Relaxed surfaces of ZnTi4N3 (P63/mmc)

Miller indices refer to the conventional cell with roughly a = 3.0 Å, c = 23.3 Å. A slab's termination, or an adsorbate's site, needn't be the most stable one. Unless it was free, the lattice is the bulk crystal's, which may come from another functional.

A (0001) slab (6 N, 8 Ti and 2 Zn atoms), relaxed in RPBE with the first 8 atoms held:
16
Lattice="3.0267 0 0 -1.5133 2.6212 0 0 0 35.9082" pbc="T T F"
Ti 0 0 6.096
N 1.513 0.874 7.21
Ti 0 1.747 8.44
N 0 0 9.703
Ti 1.513 0.874 10.962
N 0 1.747 12.195
Ti 0 0 13.306
Zn 1.513 0.874 15.572
Ti 0 0 17.836
N 0 1.747 18.949
Ti 1.513 0.874 20.182
N 0 0 21.44
Ti 0 1.747 22.7
N 1.513 0.874 23.934
Ti 0 0 25.058
Zn 0 1.747 27.237

A (0001) slab with H added as an adsorbate (1 H, 24 N, 32 Ti and 8 Zn atoms), relaxed in RPBE with the first 32 atoms held:
65
Lattice="6.0534 0 0 -3.0267 5.2424 0 0 0 35.9082" pbc="T T F"
Zn 0 1.747 6.17
Zn 3.027 1.747 6.17
Zn -1.513 4.369 6.17
Zn 1.513 4.369 6.17
Ti 0 0 8.351
Ti 3.027 0 8.351
Ti -1.513 2.621 8.351
Ti 1.513 2.621 8.351
N 1.513 0.874 9.475
N 4.54 0.874 9.475
N 0 3.495 9.475
N 3.027 3.495 9.475
Ti 0 1.747 10.709
Ti 3.027 1.747 10.709
Ti -1.513 4.369 10.709
Ti 1.513 4.369 10.709
N 0 0 11.968
N 3.027 0 11.968
N -1.513 2.621 11.968
N 1.513 2.621 11.968
Ti 1.513 0.874 13.227
Ti 4.54 0.874 13.227
Ti 0 3.495 13.227
Ti 3.027 3.495 13.227
N 0 1.747 14.46
N 3.027 1.747 14.46
N -1.513 4.369 14.46
N 1.513 4.369 14.46
Ti 0 0 15.572
Ti 3.027 0 15.572
Ti -1.513 2.621 15.572
Ti 1.513 2.621 15.572
Zn 1.512 0.874 17.837
Zn 4.541 0.874 17.837
Zn 0 3.494 17.837
Zn 3.027 3.495 17.837
Ti 0 0 20.104
Ti 3.027 0 20.103
Ti -1.513 2.621 20.104
Ti 1.513 2.621 20.104
N 0 1.747 21.22
N 3.027 1.747 21.219
N -1.513 4.369 21.219
N 1.513 4.369 21.219
Ti 1.515 0.873 22.447
Ti 4.538 0.873 22.447
Ti 0 3.497 22.447
Ti 3.027 3.495 22.446
N 3.027 0 23.715
N 1.515 2.622 23.714
N 4.538 2.622 23.714
N 3.027 5.24 23.714
Ti 0 1.747 24.972
Ti 3.027 1.757 24.977
Ti -1.522 4.364 24.977
Ti 1.522 4.364 24.977
N 1.516 0.872 26.203
N 4.537 0.872 26.203
N 0 3.498 26.203
N 3.027 3.495 26.196
Ti 0 0.01 27.32
Ti 3.027 0 27.32
Ti -1.505 2.616 27.32
Ti 1.505 2.616 27.32
H 0 1.747 28.324

A (0001) slab with H added as an adsorbate (1 H, 24 N, 32 Ti and 8 Zn atoms), relaxed in RPBE with the first 32 atoms held:
65
Lattice="6.0534 0 0 -3.0267 5.2424 0 0 0 35.9082" pbc="T T F"
Zn 0 1.747 6.17
Zn 3.027 1.747 6.17
Zn -1.513 4.369 6.17
Zn 1.513 4.369 6.17
Ti 0 0 8.351
Ti 3.027 0 8.351
Ti -1.513 2.621 8.351
Ti 1.513 2.621 8.351
N 1.513 0.874 9.475
N 4.54 0.874 9.475
N 0 3.495 9.475
N 3.027 3.495 9.475
Ti 0 1.747 10.709
Ti 3.027 1.747 10.709
Ti -1.513 4.369 10.709
Ti 1.513 4.369 10.709
N 0 0 11.968
N 3.027 0 11.968
N -1.513 2.621 11.968
N 1.513 2.621 11.968
Ti 1.513 0.874 13.227
Ti 4.54 0.874 13.227
Ti 0 3.495 13.227
Ti 3.027 3.495 13.227
N 0 1.747 14.46
N 3.027 1.747 14.46
N -1.513 4.369 14.46
N 1.513 4.369 14.46
Ti 0 0 15.572
Ti 3.027 0 15.572
Ti -1.513 2.621 15.572
Ti 1.513 2.621 15.572
Zn 1.513 0.874 17.838
Zn 4.54 0.874 17.838
Zn 0 3.495 17.838
Zn 3.027 3.495 17.838
Ti 3.027 0 20.104
Ti 6.053 0 20.104
Ti -1.513 2.621 20.105
Ti 1.513 2.622 20.104
N 0.001 1.747 21.219
N 3.026 1.747 21.219
N -1.513 4.37 21.219
N 1.513 4.369 21.221
Ti 1.513 0.874 22.449
Ti 4.54 0.873 22.447
Ti 0.001 3.495 22.447
Ti 3.026 3.495 22.447
N -1.513 2.621 23.706
N 1.513 2.623 23.715
N 0.001 5.242 23.715
N 3.025 5.242 23.715
Ti -0.014 1.756 24.972
Ti 3.041 1.756 24.972
Ti -1.513 4.352 24.972
Ti 1.513 4.369 24.982
N 1.513 0.874 26.134
N 4.54 0.874 26.221
N 0 3.495 26.221
N 3.027 3.495 26.221
Ti 0.03 0.017 27.335
Ti 2.997 0.017 27.335
Ti -1.513 2.621 27.313
Ti 1.513 2.586 27.335
H 1.513 0.874 28.489

A (0001) slab with N added as an adsorbate (25 N, 32 Ti and 8 Zn atoms), relaxed in RPBE with the first 32 atoms held:
65
Lattice="6.0534 0 0 -3.0267 5.2424 0 0 0 35.9082" pbc="T T F"
Zn 0 1.747 6.17
Zn 3.027 1.747 6.17
Zn -1.513 4.369 6.17
Zn 1.513 4.369 6.17
Ti 0 0 8.351
Ti 3.027 0 8.351
Ti -1.513 2.621 8.351
Ti 1.513 2.621 8.351
N 1.513 0.874 9.475
N 4.54 0.874 9.475
N 0 3.495 9.475
N 3.027 3.495 9.475
Ti 0 1.747 10.709
Ti 3.027 1.747 10.709
Ti -1.513 4.369 10.709
Ti 1.513 4.369 10.709
N 0 0 11.968
N 3.027 0 11.968
N -1.513 2.621 11.968
N 1.513 2.621 11.968
Ti 1.513 0.874 13.227
Ti 4.54 0.874 13.227
Ti 0 3.495 13.227
Ti 3.027 3.495 13.227
N 0 1.747 14.46
N 3.027 1.747 14.46
N -1.513 4.369 14.46
N 1.513 4.369 14.46
Ti 0 0 15.572
Ti 3.027 0 15.572
Ti -1.513 2.621 15.572
Ti 1.513 2.621 15.572
Zn 1.514 0.873 17.837
Zn 4.539 0.873 17.837
Zn 0 3.496 17.837
Zn 3.027 3.495 17.838
Ti 0 0 20.103
Ti 3.027 0 20.103
Ti -1.513 2.621 20.103
Ti 1.513 2.621 20.103
N 0 1.747 21.216
N 3.027 1.747 21.214
N -1.513 4.369 21.214
N 1.513 4.369 21.214
Ti 1.516 0.872 22.448
Ti 4.538 0.872 22.448
Ti 0 3.497 22.448
Ti 3.027 3.495 22.447
N 3.027 0 23.717
N 1.515 2.622 23.711
N 4.538 2.622 23.711
N 3.027 5.24 23.711
Ti 0 1.747 24.972
Ti 3.027 1.771 24.965
Ti -1.534 4.357 24.965
Ti 1.534 4.357 24.965
N 1.511 0.875 26.178
N 4.542 0.875 26.178
N 0 3.493 26.178
N 3.027 3.495 26.222
Ti 3.027 0 27.237
Ti 0 0.089 27.413
Ti -1.436 2.577 27.413
Ti 1.436 2.577 27.413
N 0 1.747 28.45

A (0001) slab with N added as an adsorbate (25 N, 32 Ti and 8 Zn atoms), relaxed in RPBE with the first 32 atoms held:
65
Lattice="6.0534 0 0 -3.0267 5.2424 0 0 0 35.9082" pbc="T T F"
Zn 0 1.747 6.17
Zn 3.027 1.747 6.17
Zn -1.513 4.369 6.17
Zn 1.513 4.369 6.17
Ti 0 0 8.351
Ti 3.027 0 8.351
Ti -1.513 2.621 8.351
Ti 1.513 2.621 8.351
N 1.513 0.874 9.475
N 4.54 0.874 9.475
N 0 3.495 9.475
N 3.027 3.495 9.475
Ti 0 1.747 10.709
Ti 3.027 1.747 10.709
Ti -1.513 4.369 10.709
Ti 1.513 4.369 10.709
N 0 0 11.968
N 3.027 0 11.968
N -1.513 2.621 11.968
N 1.513 2.621 11.968
Ti 1.513 0.874 13.227
Ti 4.54 0.874 13.227
Ti 0 3.495 13.227
Ti 3.027 3.495 13.227
N 0 1.747 14.46
N 3.027 1.747 14.46
N -1.513 4.369 14.46
N 1.513 4.369 14.46
Ti 0 0 15.572
Ti 3.027 0 15.572
Ti -1.513 2.621 15.572
Ti 1.513 2.621 15.572
Zn 1.514 0.873 17.839
Zn 4.539 0.873 17.839
Zn 0 3.496 17.839
Zn 3.027 3.495 17.842
Ti 0 0.001 20.108
Ti 3.027 0 20.109
Ti -1.512 2.621 20.108
Ti 1.512 2.621 20.108
N 0 1.747 21.223
N 3.027 1.75 21.219
N -1.516 4.367 21.219
N 1.516 4.367 21.219
Ti 3.027 3.495 22.449
Ti 1.508 0.877 22.451
Ti 4.545 0.877 22.451
Ti 0 3.489 22.451
N 0 0.01 23.718
N 3.027 0 23.705
N -1.504 2.616 23.718
N 1.504 2.616 23.718
Ti 3.027 1.736 24.956
Ti -1.503 4.375 24.956
Ti 1.503 4.375 24.956
Ti 0 1.747 25.065
N 3.027 3.495 26.046
N 1.522 0.869 26.225
N 4.531 0.869 26.225
N 0 3.505 26.225
Ti 3.027 0 27.255
Ti 1.605 2.674 27.413
Ti 4.448 2.674 27.413
Ti 3.027 5.136 27.413
N 3.027 3.495 28.503
